Relaxed point defects in Sr5Ga2As6 (Pbam)

Each is one defect in a periodic cell, named by the atoms that it adds and removes. Nearby atoms may have rearranged, and its site needn't be the most stable one. Unless it was free, the lattice is the bulk crystal's, which may come from another functional.

One interstitial As atom (As37Ga12Sr30, charge +1), relaxed in r2SCAN:
79
Lattice="-12.0384 0 0 0 0 -12.8298 0 -13.798 0" pbc="T T T"
As -2.07 -12.889 -10.717
As -5.936 -12.546 -10.711
As -10.116 -12.39 -10.709
Ga -8.112 -10.945 -10.706
Ga -2.062 -9.753 -10.723
As -4.082 -8.312 -10.71
As -11.883 -8.136 -10.71
As -0.136 -5.647 -10.724
As -7.935 -5.523 -10.711
Ga -9.905 -4.008 -10.701
Ga -4.025 -2.938 -10.697
As -1.899 -1.521 -10.693
As -6.193 -1.262 -10.701
Sr -8.113 -13.567 -8.562
Sr -4.95 -10.44 -8.568
Sr -10.945 -10.278 -8.575
As -7.936 -9.517 -8.569
Sr -2.094 -7.114 -8.576
Sr -6.032 -6.923 -8.572
Sr -9.948 -6.686 -8.569
As -4.08 -4.31 -8.557
Sr -7.079 -3.402 -8.558
As -10.094 -2.617 -8.566
As -1.896 -11.194 -8.529
Sr -1.019 -3.565 -8.509
Sr -4.025 -0.274 -8.536
Sr -11.953 0 -8.547
As -5.891 -12.564 -6.421
As -10.111 -12.405 -6.421
Ga -8.139 -10.888 -6.427
As -4.101 -8.278 -6.431
As -11.929 -8.159 -6.413
As -0.131 -5.671 -6.43
As -7.942 -5.523 -6.432
Ga -9.906 -4.002 -6.427
Ga -3.907 -2.895 -6.42
As -1.921 -1.386 -6.447
As -6.17 -1.263 -6.412
Ga -2.112 -9.731 -6.339
Sr -12.035 -13.787 -4.292
Sr -8.125 -13.586 -4.295
As -1.942 -11.186 -4.281
Sr -4.984 -10.411 -4.293
Sr -10.983 -10.302 -4.288
As -7.964 -9.502 -4.289
Sr -2.115 -7.04 -4.294
Sr -6.039 -6.906 -4.295
Sr -9.941 -6.691 -4.297
As -4.078 -4.301 -4.296
Sr -1.048 -3.499 -4.295
Sr -7.075 -3.4 -4.295
As -10.105 -2.609 -4.289
Sr -3.93 -0.219 -4.291
As -5.883 -12.567 -2.168
As -10.106 -12.413 -2.158
Ga -8.125 -10.901 -2.156
Ga -2.111 -9.718 -2.229
As -4.109 -8.273 -2.162
As -11.937 -8.155 -2.17
As -0.126 -5.667 -2.186
As -7.942 -5.522 -2.158
Ga -9.903 -3.996 -2.151
Ga -3.902 -2.907 -2.174
As -6.178 -1.262 -2.17
As -1.931 -1.383 -2.142
As -1.86 -11.177 -0.082
Sr -1.021 -3.552 -0.086
Sr -11.963 -13.787 -0.036
Sr -8.11 -13.569 -0.023
Sr -4.923 -10.45 -0.02
Sr -10.914 -10.272 -0.016
As -7.912 -9.523 -0.016
Sr -2.101 -7.103 -0.021
Sr -6.026 -6.929 -0.019
Sr -9.949 -6.679 -0.025
As -4.083 -4.299 -0.019
Sr -7.083 -3.403 -0.027
As -10.097 -2.615 -0.005
Sr -4.033 -0.305 -0.044

One interstitial As atom (As37Ga12Sr30, charge +3), loosely relaxed in r2SCAN:
79
Lattice="-12.0384 0 0 0 0 -12.8298 0 -13.798 0" pbc="T T T"
Sr -6.024 -6.894 -12.828
As -10.101 -2.571 -12.811
As -5.365 -12.728 -10.691
As -2.752 -12.653 -10.684
As -10.079 -12.362 -10.693
Ga -8.413 -10.588 -10.69
Ga -2.038 -9.665 -10.694
As -4.102 -8.321 -10.694
As -11.882 -8.122 -10.694
As -0.136 -5.635 -10.704
As -7.93 -5.485 -10.693
Ga -9.895 -3.968 -10.69
Ga -4.043 -2.954 -10.689
As -6.08 -1.259 -10.687
As -2.054 -1.244 -10.682
Sr -6.022 -6.895 -8.557
Sr -9.947 -6.651 -8.558
As -10.1 -2.575 -8.563
Sr -12.005 -13.778 -8.477
Sr -8.109 -13.546 -8.529
As -1.895 -11.148 -8.506
Sr -4.929 -10.416 -8.505
Sr -10.986 -10.241 -8.498
As -7.93 -9.497 -8.524
Sr -2.11 -7.086 -8.545
As -4.064 -4.286 -8.546
Sr -1.012 -3.539 -8.519
Sr -7.098 -3.411 -8.514
Sr -4.039 -0.462 -8.295
As -5.936 -12.575 -6.407
As -10.14 -12.405 -6.409
Ga -8.166 -10.917 -6.374
As -4.116 -8.27 -6.407
As -11.931 -8.127 -6.405
As -0.13 -5.644 -6.427
As -7.952 -5.52 -6.417
Ga -9.917 -3.988 -6.409
As -1.898 -1.443 -6.381
As -6.224 -1.268 -6.356
Ga -2.116 -9.713 -6.32
Ga -3.869 -2.979 -6.344
Sr -8.187 -13.635 -4.279
As -1.953 -11.19 -4.272
Sr -4.983 -10.416 -4.276
Sr -11.015 -10.278 -4.279
As -7.982 -9.508 -4.272
Sr -2.115 -7.045 -4.28
Sr -6.057 -6.925 -4.278
Sr -9.951 -6.689 -4.281
As -4.078 -4.367 -4.274
Sr -1.005 -3.542 -4.276
Sr -7.088 -3.424 -4.281
As -10.101 -2.6 -4.274
Sr -3.945 -0.219 -4.273
Sr -0.016 -0.001 -4.275
As -5.935 -12.579 -2.153
Ga -8.16 -10.926 -2.172
Ga -2.111 -9.708 -2.227
As -11.938 -8.133 -2.152
As -0.131 -5.65 -2.151
Ga -3.868 -2.979 -2.209
As -1.902 -1.437 -2.17
As -6.227 -1.271 -2.194
As -10.139 -12.413 -2.143
As -4.117 -8.269 -2.148
As -7.951 -5.517 -2.142
Ga -9.91 -3.982 -2.141
Sr -4.047 -0.468 -0.248
Sr -12.012 -13.772 -0.072
Sr -10.982 -10.242 -0.063
Sr -8.116 -13.552 -0.027
As -1.892 -11.143 -0.047
Sr -4.926 -10.424 -0.049
As -7.925 -9.5 -0.027
Sr -2.117 -7.075 -0.015
Sr -9.949 -6.651 -0.005
As -4.064 -4.28 -0.003
Sr -1.011 -3.538 -0.044
Sr -7.099 -3.413 -0.041

One interstitial As atom (As37Ga12Sr30, charge -1), relaxed in r2SCAN:
79
Lattice="-12.0384 0 0 0 0 -12.8298 0 -13.798 0" pbc="T T T"
As -7.951 -9.446 -12.828
Sr -9.928 -6.732 -12.827
Sr -3.974 -0.263 -12.828
As -10.154 -2.122 -11.601
As -5.893 -12.549 -10.692
As -10.127 -12.302 -10.687
Ga -8.161 -10.83 -10.679
Ga -2.123 -9.81 -10.688
As -4.097 -8.284 -10.694
As -11.913 -8.169 -10.673
As -0.088 -5.663 -10.7
As -7.934 -5.572 -10.676
Ga -3.901 -2.881 -10.701
As -1.954 -1.377 -10.684
As -6.154 -1.247 -10.695
Ga -9.939 -4.173 -10.409
Sr -8.122 -13.617 -8.589
As -1.953 -11.238 -8.559
Sr -4.98 -10.429 -8.559
Sr -2.078 -7.132 -8.55
As -4.056 -4.301 -8.56
Sr -1.024 -3.526 -8.563
Sr -7.048 -3.4 -8.561
Sr -11.999 -0.071 -8.615
Sr -11.01 -10.317 -8.526
As -7.96 -9.503 -8.519
Sr -5.991 -6.912 -8.546
Sr -9.909 -6.799 -8.505
Sr -3.936 -0.239 -8.549
As -10.068 -2.677 -8.383
As -5.905 -12.564 -6.42
As -10.122 -12.46 -6.416
Ga -8.148 -10.945 -6.416
Ga -2.125 -9.844 -6.418
As -4.09 -8.314 -6.414
As -11.928 -8.197 -6.41
As -0.107 -5.701 -6.418
As -7.886 -5.578 -6.417
Ga -9.871 -4.089 -6.417
Ga -3.867 -2.914 -6.417
As -1.9 -1.395 -6.416
As -6.152 -1.263 -6.409
As -10.074 -2.682 -4.448
As -1.953 -11.236 -4.275
Sr -4.981 -10.434 -4.274
Sr -11.008 -10.315 -4.305
As -7.961 -9.497 -4.318
Sr -2.075 -7.133 -4.28
Sr -5.994 -6.908 -4.285
Sr -9.911 -6.792 -4.321
As -4.058 -4.303 -4.276
Sr -1.028 -3.528 -4.265
Sr -7.051 -3.404 -4.272
Sr -3.931 -0.235 -4.278
Sr -8.12 -13.615 -4.247
Sr -11.997 -0.073 -4.223
Ga -9.937 -4.166 -2.418
Ga -8.164 -10.824 -2.152
As -7.934 -5.573 -2.153
As -5.891 -12.551 -2.146
As -10.125 -12.301 -2.146
Ga -2.126 -9.81 -2.146
As -4.098 -8.283 -2.14
As -11.912 -8.165 -2.145
As -0.092 -5.663 -2.132
Ga -3.902 -2.881 -2.135
As -1.95 -1.381 -2.148
As -6.148 -1.249 -2.13
As -10.133 -2.104 -1.238
Sr -0.058 -13.738 -0.008
Sr -8.13 -13.515 -0.004
As -1.959 -11.182 -0.004
Sr -4.988 -10.412 -0.001
Sr -10.993 -10.261 -0.001
Sr -2.077 -7.083 -0.001
Sr -5.986 -6.82 0
As -4.106 -4.236 -0.002
Sr -0.873 -3.413 0
Sr -7.37 -3.306 -0.003

One interstitial As atom (As37Ga12Sr30, charge -3), loosely relaxed in r2SCAN:
79
Lattice="-12.0384 0 0 0 0 -12.8298 0 -13.798 0" pbc="T T T"
Sr -11.072 -10.325 -12.825
Sr -2.004 -7.133 -12.774
Sr -6.023 -6.938 -12.822
Sr -10.036 -6.7 -12.755
As -2.045 -13.099 -10.72
As -10.097 -12.467 -10.707
As -5.933 -12.525 -10.71
Ga -8.151 -10.967 -10.705
Ga -1.991 -9.947 -10.684
As -4.072 -8.36 -10.705
As -0.05 -8.448 -10.706
As -7.953 -5.457 -10.711
As -11.998 -5.327 -10.712
Ga -10.037 -3.836 -10.712
Ga -3.954 -2.998 -10.715
As -1.835 -1.699 -10.732
As -6.159 -1.245 -10.701
Sr -10.028 -6.689 -8.667
Sr -12.03 -13.788 -8.563
Sr -4.943 -10.409 -8.557
Sr -11.064 -10.314 -8.592
As -7.982 -9.518 -8.578
Sr -2.007 -7.126 -8.647
Sr -6.023 -6.928 -8.603
Sr -7.069 -3.391 -8.578
Sr -3.963 -0.256 -8.556
Sr -8.112 -13.571 -8.548
As -4.06 -4.336 -8.548
Sr -0.927 -3.538 -8.495
As -10.012 -2.481 -8.478
As -1.986 -11.273 -8.392
As -7.942 -5.521 -6.454
As -5.9 -12.553 -6.426
As -10.131 -12.393 -6.413
Ga -8.196 -10.863 -6.434
Ga -2.141 -9.76 -6.409
As -4.129 -8.221 -6.418
As -11.922 -8.117 -6.425
As -0.076 -5.619 -6.405
Ga -9.885 -3.954 -6.43
Ga -3.883 -2.912 -6.427
As -1.928 -1.385 -6.425
As -6.145 -1.264 -6.405
Sr -0.015 -13.752 -4.299
Sr -8.113 -13.567 -4.302
As -1.985 -11.166 -4.309
Sr -4.97 -10.383 -4.289
Sr -11.047 -10.267 -4.281
As -7.98 -9.489 -4.291
Sr -2.092 -7.08 -4.286
Sr -6.032 -6.879 -4.284
Sr -9.932 -6.674 -4.291
As -4.056 -4.307 -4.292
Sr -1.006 -3.496 -4.305
Sr -7.062 -3.408 -4.293
As -10.06 -2.55 -4.304
Sr -3.927 -0.187 -4.296
As -5.892 -12.554 -2.171
As -10.123 -12.411 -2.173
Ga -8.184 -10.877 -2.154
Ga -2.093 -9.781 -2.165
As -4.116 -8.245 -2.158
As -0.053 -5.598 -2.199
Ga -9.91 -3.954 -2.162
Ga -3.865 -2.92 -2.172
As -1.921 -1.385 -2.178
As -6.155 -1.258 -2.178
As -11.951 -8.137 -2.14
As -7.945 -5.515 -2.134
As -1.98 -11.334 -0.132
As -4.066 -4.335 -0.05
Sr -0.918 -3.55 -0.105
As -10.008 -2.469 -0.1
Sr -8.104 -13.567 -0.039
Sr -4.932 -10.417 -0.018
As -7.983 -9.528 -0.007
Sr -7.077 -3.39 -0.017
Sr -3.97 -0.287 -0.035
Sr -12.016 -0.016 -0.022

One interstitial As atom (As37Ga12Sr30, charge +2, atomic moments summing to 0.5 μB), loosely relaxed in r2SCAN:
79
Lattice="-12.0384 0 0 0 0 -12.8298 0 -13.798 0" pbc="T T T"
As -10.098 -2.559 -12.811
As -2.729 -12.78 -10.681
As -5.375 -12.742 -10.695
As -10.091 -12.355 -10.693
Ga -8.436 -10.574 -10.692
Ga -2.06 -9.705 -10.693
As -4.103 -8.316 -10.691
As -11.889 -8.131 -10.692
As -0.139 -5.639 -10.705
As -7.928 -5.484 -10.694
Ga -9.896 -3.963 -10.691
Ga -4.041 -2.986 -10.688
As -2.028 -1.358 -10.689
As -6.081 -1.284 -10.687
Sr -6.014 -6.901 -8.552
Sr -9.951 -6.646 -8.556
As -10.096 -2.559 -8.568
Sr -0.002 -13.767 -8.486
Sr -8.102 -13.544 -8.538
As -1.91 -11.13 -8.483
Sr -4.928 -10.429 -8.51
Sr -11.01 -10.234 -8.479
As -7.939 -9.494 -8.525
Sr -2.093 -7.111 -8.533
As -4.064 -4.307 -8.535
Sr -1.011 -3.54 -8.516
Sr -7.094 -3.408 -8.514
Sr -4.034 -0.465 -8.315
As -5.935 -12.57 -6.4
As -10.143 -12.41 -6.413
Ga -8.172 -10.918 -6.376
As -4.117 -8.269 -6.404
As -11.924 -8.098 -6.406
As -0.105 -5.609 -6.418
As -7.95 -5.512 -6.419
Ga -9.921 -3.974 -6.407
As -1.904 -1.435 -6.38
As -6.224 -1.27 -6.354
Ga -2.097 -9.719 -6.339
Ga -3.872 -2.976 -6.346
Sr -0.021 -13.783 -4.274
Sr -8.178 -13.625 -4.277
As -1.96 -11.177 -4.273
Sr -4.98 -10.398 -4.274
Sr -11.027 -10.265 -4.277
As -7.987 -9.505 -4.275
Sr -2.11 -7.05 -4.28
Sr -6.05 -6.923 -4.279
Sr -9.947 -6.674 -4.281
As -4.07 -4.364 -4.274
Sr -0.994 -3.519 -4.28
Sr -7.082 -3.425 -4.278
As -10.084 -2.571 -4.273
Sr -3.948 -0.212 -4.274
As -5.936 -12.569 -2.154
Ga -8.17 -10.922 -2.173
Ga -2.09 -9.712 -2.211
As -0.11 -5.613 -2.16
Ga -3.868 -2.979 -2.205
As -1.905 -1.435 -2.174
As -6.226 -1.267 -2.191
As -10.142 -12.414 -2.138
As -4.115 -8.265 -2.15
As -11.924 -8.1 -2.149
As -7.949 -5.511 -2.138
Ga -9.917 -3.972 -2.146
Sr -4.034 -0.465 -0.233
Sr -0.007 -13.765 -0.06
As -1.911 -11.131 -0.07
Sr -11.012 -10.235 -0.075
Sr -8.108 -13.548 -0.019
Sr -4.929 -10.428 -0.042
As -7.94 -9.491 -0.031
Sr -2.097 -7.107 -0.024
Sr -6.012 -6.9 -0.005
Sr -9.951 -6.648 -0.005
As -4.064 -4.301 -0.013
Sr -1.008 -3.541 -0.048
Sr -7.097 -3.408 -0.043

One interstitial As atom (As37Ga12Sr30, charge -2, atomic moments summing to 0.5 μB), relaxed in r2SCAN:
79
Lattice="-12.0384 0 0 0 0 -12.8298 0 -13.798 0" pbc="T T T"
Sr -2.041 -7.14 -12.828
Sr -9.988 -6.696 -12.813
As -2.023 -13.127 -10.718
As -5.929 -12.523 -10.711
As -10.108 -12.424 -10.707
Ga -8.138 -10.952 -10.707
Ga -2.024 -9.861 -10.693
As -12.001 -8.294 -10.704
As -4.073 -8.333 -10.708
As -7.956 -5.489 -10.71
As -0.045 -5.499 -10.713
Ga -9.995 -3.938 -10.709
Ga -3.972 -3.001 -10.718
As -1.841 -1.727 -10.72
As -6.161 -1.246 -10.702
Sr -8.114 -13.568 -8.56
Sr -4.94 -10.418 -8.556
Sr -11.024 -10.287 -8.581
As -7.961 -9.511 -8.574
Sr -2.044 -7.139 -8.589
Sr -6.027 -6.919 -8.585
Sr -9.985 -6.69 -8.606
Sr -7.071 -3.392 -8.575
Sr -3.958 -0.249 -8.563
Sr -12.03 0 -8.566
As -4.075 -4.34 -8.547
Sr -0.965 -3.565 -8.489
As -10.045 -2.539 -8.525
As -1.951 -11.213 -8.429
As -5.894 -12.553 -6.426
As -10.129 -12.39 -6.417
Ga -8.173 -10.871 -6.43
Ga -2.133 -9.752 -6.401
As -4.131 -8.231 -6.421
As -11.92 -8.114 -6.423
As -0.078 -5.619 -6.399
As -7.938 -5.512 -6.437
Ga -9.899 -3.967 -6.423
Ga -3.898 -2.905 -6.429
As -1.932 -1.387 -6.434
As -6.156 -1.26 -6.415
Sr -0.021 -13.77 -4.297
Sr -8.114 -13.571 -4.3
As -1.971 -11.162 -4.304
Sr -4.972 -10.377 -4.29
Sr -11.028 -10.256 -4.285
As -7.975 -9.495 -4.288
Sr -2.102 -7.077 -4.29
Sr -6.024 -6.895 -4.288
Sr -9.93 -6.686 -4.293
As -4.067 -4.304 -4.297
Sr -1.017 -3.479 -4.303
Sr -7.065 -3.388 -4.293
As -10.067 -2.555 -4.296
Sr -3.93 -0.198 -4.294
As -5.89 -12.553 -2.168
As -10.123 -12.406 -2.169
Ga -8.167 -10.883 -2.15
Ga -2.097 -9.759 -2.178
As -4.121 -8.247 -2.158
As -0.062 -5.608 -2.204
Ga -9.913 -3.971 -2.163
Ga -3.89 -2.915 -2.174
As -1.929 -1.39 -2.162
As -6.164 -1.254 -2.165
As -11.94 -8.129 -2.145
As -7.938 -5.511 -2.15
As -1.943 -11.25 -0.124
As -4.08 -4.34 -0.054
Sr -0.963 -3.574 -0.112
As -10.047 -2.534 -0.055
Sr -8.111 -13.569 -0.026
Sr -4.928 -10.428 -0.022
Sr -11.026 -10.297 -0.004
As -7.961 -9.516 -0.011
Sr -6.026 -6.923 -0.009
Sr -7.076 -3.396 -0.015
Sr -3.964 -0.272 -0.024
Sr -12.02 -0.006 -0.023

Sr in place of one Ga atom (As36Ga11Sr31, charge -1), relaxed in r2SCAN:
78
Lattice="-12.0384 0 0 0 0 -12.8298 0 -13.798 0" pbc="T T T"
As -1.963 -11.221 -12.828
Sr -4.983 -10.43 -12.826
Sr -11.01 -10.297 -12.811
As -7.974 -9.509 -12.81
Sr -6.025 -6.899 -12.784
Sr -9.934 -6.69 -12.795
Sr -3.943 -0.265 -12.814
As -5.908 -12.579 -10.7
As -10.129 -12.465 -10.691
Ga -8.152 -10.942 -10.69
Ga -2.106 -9.8 -10.693
As -4.101 -8.32 -10.692
As -11.944 -8.173 -10.686
As -0.284 -5.715 -10.695
As -7.871 -5.507 -10.689
Sr -10.139 -3.517 -10.688
Ga -3.849 -2.966 -10.696
As -1.82 -1.48 -10.693
As -6.175 -1.284 -10.68
As -1.964 -11.222 -8.558
Sr -4.984 -10.431 -8.56
Sr -11.011 -10.299 -8.569
As -7.975 -9.508 -8.57
Sr -6.025 -6.897 -8.603
Sr -9.933 -6.69 -8.583
Sr -3.943 -0.262 -8.566
Sr -0.014 -13.778 -8.494
Sr -8.13 -13.581 -8.493
Sr -2.111 -7.132 -8.548
As -4.072 -4.287 -8.521
Sr -7.08 -3.399 -8.489
Sr -1.049 -3.525 -8.417
As -10.079 -2.318 -8.033
As -5.879 -12.549 -6.418
As -10.129 -12.34 -6.392
Ga -8.17 -10.852 -6.407
Ga -2.14 -9.827 -6.421
As -4.115 -8.305 -6.42
As -11.914 -8.176 -6.424
As -0.121 -5.696 -6.408
As -7.931 -5.559 -6.401
Ga -3.915 -2.871 -6.386
As -1.944 -1.365 -6.386
As -6.14 -1.244 -6.386
Ga -9.872 -3.998 -6.329
Sr -8.112 -13.568 -4.277
As -1.952 -11.219 -4.28
Sr -4.984 -10.409 -4.276
Sr -11.015 -10.271 -4.277
As -7.96 -9.472 -4.275
Sr -2.083 -7.154 -4.278
Sr -6.012 -6.901 -4.276
Sr -9.949 -6.702 -4.275
As -4.078 -4.304 -4.281
Sr -1.046 -3.543 -4.281
Sr -7.068 -3.393 -4.273
As -10.099 -2.68 -4.276
Sr -3.924 -0.176 -4.275
Sr -11.994 -0.039 -4.279
As -10.132 -12.34 -2.157
As -0.118 -5.692 -2.152
Ga -9.882 -4.002 -2.222
Ga -3.914 -2.871 -2.174
As -1.945 -1.365 -2.174
As -5.882 -12.549 -2.149
Ga -8.169 -10.853 -2.142
Ga -2.136 -9.825 -2.135
As -4.112 -8.304 -2.136
As -11.912 -8.177 -2.121
As -7.932 -5.557 -2.147
As -6.14 -1.244 -2.145
As -10.089 -2.323 -0.514
Sr -0.018 -13.779 -0.063
Sr -8.133 -13.583 -0.061
Sr -1.049 -3.521 -0.14
Sr -7.083 -3.399 -0.059
Sr -2.111 -7.133 -0.007
As -4.073 -4.289 -0.04

Sr in place of one As atom (As35Ga12Sr31, charge +1), relaxed in r2SCAN:
78
Lattice="-12.0384 0 0 0 0 -12.8298 0 -13.798 0" pbc="T T T"
Sr -4.991 -10.391 -12.788
Sr -2.075 -7.192 -12.763
Sr -5.996 -6.906 -12.818
As -4.092 -4.313 -12.816
Sr -1.049 -3.573 -12.761
Sr -7.06 -3.37 -12.789
As -5.938 -12.546 -10.704
As -10.217 -12.328 -10.69
Ga -8.103 -11.06 -10.689
Ga -1.801 -9.768 -10.691
Sr -9.643 -8.255 -10.683
As -4.093 -8.324 -10.694
As -11.926 -5.832 -10.701
As -8.008 -5.606 -10.694
Ga -10.061 -4.059 -10.696
Ga -3.909 -2.913 -10.696
As -1.964 -1.387 -10.692
As -6.211 -1.225 -10.684
Sr -4.99 -10.394 -8.604
Sr -2.072 -7.187 -8.624
Sr -6 -6.908 -8.561
As -4.092 -4.313 -8.571
Sr -1.049 -3.573 -8.628
Sr -7.06 -3.373 -8.593
As -10.1 -2.598 -8.552
Sr -8.183 -13.611 -8.535
As -2.055 -11.308 -8.492
As -8.058 -9.541 -8.514
Sr -3.967 -0.227 -8.534
Sr -0.066 -0.055 -8.548
Sr -11.18 -10.417 -8.38
Sr -10.013 -6.264 -8.231
As -11.91 -8.082 -6.486
As -10.169 -12.46 -6.377
As -5.95 -12.513 -6.443
Ga -8.191 -10.953 -6.362
Ga -2.269 -9.917 -6.425
As -4.137 -8.295 -6.429
As -0.239 -5.628 -6.364
Ga -3.877 -2.945 -6.423
As -1.935 -1.432 -6.431
As -6.197 -1.213 -6.426
As -7.888 -5.377 -6.344
Ga -9.847 -3.804 -6.327
Sr -0.092 -13.766 -4.276
Sr -8.137 -13.591 -4.274
As -2.005 -11.205 -4.276
Sr -5.046 -10.407 -4.278
Sr -11.057 -10.254 -4.281
As -8.031 -9.487 -4.272
Sr -2.139 -7.16 -4.279
Sr -6.027 -6.889 -4.276
Sr -9.98 -6.626 -4.278
As -4.079 -4.312 -4.275
Sr -1.06 -3.501 -4.27
Sr -6.988 -3.289 -4.276
As -10.098 -2.453 -4.272
Sr -3.978 -0.233 -4.279
As -10.171 -12.448 -2.173
Ga -8.198 -10.942 -2.185
As -0.236 -5.637 -2.197
As -7.885 -5.38 -2.206
Ga -9.841 -3.807 -2.218
As -5.946 -12.515 -2.133
Ga -2.257 -9.908 -2.125
As -4.139 -8.293 -2.129
As -11.924 -8.097 -2.074
Ga -3.882 -2.938 -2.131
As -1.94 -1.423 -2.128
As -6.192 -1.215 -2.111
Sr -10.006 -6.29 -0.33
Sr -11.184 -10.419 -0.164
As -2.059 -11.305 -0.054
Sr -8.181 -13.608 -0.022
As -8.06 -9.536 -0.029
As -10.101 -2.597 -0.001
Sr -3.964 -0.219 -0.019
Sr -0.068 -0.06 -0.003

Sr in place of one As atom (As35Ga12Sr31, charge +3), relaxed in r2SCAN:
78
Lattice="-12.0384 0 0 0 0 -12.8298 0 -13.798 0" pbc="T T T"
Sr -2.124 -7.118 -12.82
As -4.078 -4.311 -12.816
Sr -1.045 -3.569 -12.76
Sr -7.038 -3.349 -12.792
As -10.097 -2.637 -12.803
Sr -0.03 -0.074 -12.823
As -5.889 -12.521 -10.699
As -10.189 -12.275 -10.69
Ga -8.047 -11.068 -10.689
Ga -2.475 -10.136 -10.696
As -4.108 -8.348 -10.694
Sr -9.392 -8.206 -10.68
As -11.936 -5.972 -10.696
As -7.942 -5.572 -10.692
Ga -10.033 -4.114 -10.693
Ga -3.887 -2.921 -10.694
As -1.944 -1.386 -10.69
As -6.187 -1.204 -10.685
Sr -2.124 -7.114 -8.567
As -4.078 -4.31 -8.569
Sr -1.044 -3.567 -8.623
Sr -7.038 -3.353 -8.593
As -10.098 -2.633 -8.573
Sr -0.028 -0.067 -8.559
Sr -8.152 -13.625 -8.538
As -1.977 -11.224 -8.534
Sr -5.048 -10.418 -8.482
As -8.019 -9.541 -8.473
Sr -6.02 -6.874 -8.49
Sr -3.955 -0.243 -8.543
Sr -11.041 -10.421 -8.322
Sr -10.043 -6.265 -8.217
As -11.962 -8.105 -6.475
As -10.133 -12.482 -6.37
As -5.92 -12.543 -6.416
Ga -2.194 -9.772 -6.394
As -4.147 -8.273 -6.417
As -0.264 -5.644 -6.354
Ga -3.868 -2.933 -6.418
As -1.923 -1.409 -6.442
As -6.175 -1.228 -6.429
Ga -8.147 -10.983 -6.335
As -7.895 -5.376 -6.349
Ga -9.801 -3.773 -6.33
Sr -0.083 -13.761 -4.276
Sr -8.119 -13.634 -4.274
As -1.981 -11.172 -4.282
Sr -5.015 -10.413 -4.279
Sr -11.027 -10.265 -4.276
As -8.005 -9.498 -4.278
Sr -2.185 -7.07 -4.278
Sr -6.051 -6.879 -4.277
Sr -9.995 -6.609 -4.279
As -4.063 -4.301 -4.276
Sr -1.047 -3.471 -4.276
Sr -6.97 -3.303 -4.273
As -10.092 -2.452 -4.269
Sr -3.955 -0.237 -4.276
As -10.135 -12.474 -2.173
As -5.919 -12.541 -2.151
Ga -8.15 -10.976 -2.216
Ga -2.191 -9.77 -2.168
As -0.253 -5.643 -2.201
As -7.895 -5.385 -2.2
Ga -9.81 -3.791 -2.215
As -4.147 -8.269 -2.142
As -11.961 -8.108 -2.072
Ga -3.867 -2.931 -2.135
As -1.925 -1.406 -2.113
As -6.172 -1.226 -2.112
Sr -10.033 -6.292 -0.335
Sr -11.043 -10.418 -0.218
Sr -5.048 -10.415 -0.077
As -8.019 -9.537 -0.071
Sr -6.013 -6.876 -0.058
Sr -8.15 -13.627 -0.017
As -1.978 -11.223 -0.034
Sr -3.952 -0.238 -0.006

Sr in place of one As atom (As35Ga12Sr31, charge -1), loosely relaxed in r2SCAN:
78
Lattice="-12.0384 0 0 0 0 -12.8298 0 -13.798 0" pbc="T T T"
Sr -8.107 -13.616 -12.754
Sr -2.082 -7.176 -12.789
Sr -5.996 -6.909 -12.82
Sr -6.96 -3.4 -12.771
As -10.045 -2.598 -12.808
Sr -3.999 -0.211 -12.771
Sr -0.055 -0.059 -12.778
Sr -5.073 -10.381 -12.729
Sr -1.02 -3.571 -12.743
As -6.134 -12.389 -10.69
As -10.196 -12.209 -10.689
Ga -8.016 -10.855 -10.687
Ga -1.802 -9.748 -10.687
Sr -9.807 -8.278 -10.673
As -4.075 -8.263 -10.687
As -11.919 -5.824 -10.702
As -8.015 -5.666 -10.698
Ga -10.024 -4.09 -10.697
Ga -4.005 -3.048 -10.697
As -5.963 -1.485 -10.696
As -1.962 -1.453 -10.693
Sr -8.116 -13.619 -8.631
Sr -5.069 -10.385 -8.649
Sr -2.08 -7.169 -8.592
Sr -6.006 -6.912 -8.556
Sr -1.021 -3.57 -8.643
Sr -6.955 -3.401 -8.625
As -10.045 -2.595 -8.571
Sr -4.007 -0.221 -8.611
Sr -0.061 -0.059 -8.597
As -2.082 -11.305 -8.509
As -3.998 -4.448 -8.494
As -8.146 -9.367 -8.418
Sr -11.184 -10.424 -8.347
Sr -9.959 -6.297 -8.202
As -11.919 -8.08 -6.471
As -10.148 -12.479 -6.393
As -5.945 -12.505 -6.437
Ga -8.208 -10.908 -6.387
Ga -2.295 -9.94 -6.433
As -4.145 -8.315 -6.421
As -0.21 -5.621 -6.354
Ga -3.82 -2.999 -6.44
As -1.924 -1.421 -6.446
As -6.197 -1.204 -6.444
As -7.852 -5.355 -6.328
Ga -9.78 -3.765 -6.343
Sr -0.072 -13.77 -4.275
Sr -8.106 -13.556 -4.27
As -2.008 -11.225 -4.277
Sr -5.061 -10.419 -4.282
Sr -11.051 -10.262 -4.281
As -8.036 -9.481 -4.279
Sr -2.14 -7.162 -4.276
Sr -6.013 -6.892 -4.275
Sr -9.965 -6.611 -4.285
As -4.047 -4.31 -4.273
Sr -1.029 -3.484 -4.273
Sr -6.951 -3.261 -4.268
As -10.066 -2.442 -4.265
Sr -3.976 -0.263 -4.281
As -10.145 -12.459 -2.156
Ga -8.212 -10.884 -2.164
As -0.197 -5.62 -2.204
As -7.859 -5.372 -2.226
Ga -9.811 -3.804 -2.202
As -5.931 -12.497 -2.113
Ga -2.3 -9.94 -2.116
As -4.154 -8.319 -2.132
As -11.936 -8.09 -2.101
Ga -3.818 -2.983 -2.114
As -1.923 -1.407 -2.114
As -6.178 -1.197 -2.113
Sr -9.946 -6.35 -0.361
Sr -11.19 -10.42 -0.194
As -8.155 -9.354 -0.115
As -3.999 -4.44 -0.077
As -2.086 -11.298 -0.033
